Relaxed structures from a DFT study of ScCl adsorbed on Sc/Si-terminated ScSi(010) (axes c < a < b)

They can include metastable forms and reference structures, such as a clean host or a free molecule. Learned potentials proposed many of the starting structures, and made any amorphous part.

A slab (ClSc33Si32, net moment 0.8 μB), relaxed in rev-vdW-DF2 with the first 32 atoms held:
66
Lattice="10.8048 0 0 -0.896 10.7675 0 0 0 22.5" pbc="T T F"
Sc 0.619 0.673 6
Sc 6.022 0.673 6
Sc 3.096 3.365 6
Sc 8.499 3.365 6
Sc 0.171 6.057 6
Sc 5.574 6.057 6
Sc 2.648 8.749 6
Sc 8.051 8.749 6
Si 3.321 0.673 6.562
Si 8.723 0.673 6.562
Si 0.395 3.365 6.562
Si 5.798 3.365 6.562
Si 2.873 6.057 6.562
Si 8.275 6.057 6.562
Si -0.053 8.749 6.562
Si 5.35 8.749 6.562
Si 4.559 2.019 8.182
Si 9.961 2.019 8.182
Si 1.634 4.711 8.182
Si 7.036 4.711 8.182
Si 4.111 7.403 8.182
Si 9.514 7.403 8.182
Si 1.186 10.095 8.182
Si 6.588 10.095 8.182
Sc 1.858 2.019 8.744
Sc 7.26 2.019 8.744
Sc 4.335 4.711 8.744
Sc 9.738 4.711 8.744
Sc 1.41 7.403 8.744
Sc 6.812 7.403 8.744
Sc 3.887 10.095 8.744
Sc 9.289 10.095 8.744
Sc 4.558 2.022 10.941
Sc 9.964 2.013 10.934
Sc 1.642 4.72 10.939
Sc 7.038 4.707 10.939
Sc 4.105 7.405 10.933
Sc 9.51 7.402 10.941
Sc 1.182 10.099 10.933
Sc 6.58 10.085 10.935
Si 1.856 2.025 11.509
Si 7.26 2.006 11.489
Si 4.336 4.711 11.509
Si 9.746 4.712 11.48
Si 1.403 7.406 11.492
Si 6.811 7.4 11.503
Si 3.886 10.101 11.492
Si 9.282 10.092 11.512
Si 0.62 0.674 13.146
Si 6.009 0.676 13.143
Si 8.507 3.347 13.085
Si 5.566 6.067 13.147
Si 8.049 8.738 13.15
Si 3.1 3.369 13.166
Si 0.17 6.066 13.155
Si 2.644 8.754 13.152
Sc 3.321 0.674 13.583
Sc 0.36 3.38 13.638
Sc 5.847 3.389 13.643
Sc 8.264 6.01 13.63
Sc 2.865 6.066 13.585
Sc -0.052 8.746 13.586
Sc 5.342 8.755 13.582
Sc 8.714 0.678 13.693
Sc 8.565 3.352 15.665
Cl 8.626 0.972 16.244

A slab (ClSc33Si32), relaxed in rev-vdW-DF2 with the first 32 atoms held:
66
Lattice="10.8048 0 0 -0.896 10.7675 0 0 0 22.5" pbc="T T F"
Sc 0.619 0.673 6
Sc 6.022 0.673 6
Sc 3.096 3.365 6
Sc 8.499 3.365 6
Sc 0.171 6.057 6
Sc 5.574 6.057 6
Sc 2.648 8.749 6
Sc 8.051 8.749 6
Si 3.321 0.673 6.562
Si 8.723 0.673 6.562
Si 0.395 3.365 6.562
Si 5.798 3.365 6.562
Si 2.873 6.057 6.562
Si 8.275 6.057 6.562
Si -0.053 8.749 6.562
Si 5.35 8.749 6.562
Si 4.559 2.019 8.182
Si 9.961 2.019 8.182
Si 1.634 4.711 8.182
Si 7.036 4.711 8.182
Si 4.111 7.403 8.182
Si 9.514 7.403 8.182
Si 1.186 10.095 8.182
Si 6.588 10.095 8.182
Sc 1.858 2.019 8.744
Sc 7.26 2.019 8.744
Sc 4.335 4.711 8.744
Sc 9.738 4.711 8.744
Sc 1.41 7.403 8.744
Sc 6.812 7.403 8.744
Sc 3.887 10.095 8.744
Sc 9.289 10.095 8.744
Sc 4.56 2.018 10.939
Sc 9.96 2.019 10.941
Sc 1.637 4.709 10.948
Sc 7.043 4.711 10.942
Sc 4.111 7.404 10.942
Sc 9.507 7.409 10.927
Sc 1.186 10.088 10.942
Sc 6.592 10.092 10.93
Si 1.85 2.008 11.483
Si 7.266 2.017 11.509
Si 4.347 4.721 11.482
Si 9.739 4.708 11.498
Si 1.414 7.402 11.499
Si 6.803 7.398 11.496
Si 3.889 10.089 11.509
Si 9.294 10.105 11.495
Si 3.121 3.345 13.057
Si 0.136 6.089 13.096
Si 8.044 8.755 13.149
Si 0.611 0.684 13.166
Si 6.028 0.666 13.155
Si 8.527 3.37 13.165
Si 5.562 6.064 13.167
Si 2.647 8.721 13.164
Sc 3.317 0.678 13.631
Sc 8.727 0.673 13.586
Sc 5.793 3.367 13.631
Sc 8.265 6.068 13.579
Sc 5.35 8.745 13.585
Sc -0.064 8.758 13.579
Sc 0.466 3.413 13.678
Sc 2.83 5.986 13.677
Sc 3.406 3.087 15.635
Cl 1.597 4.743 15.897
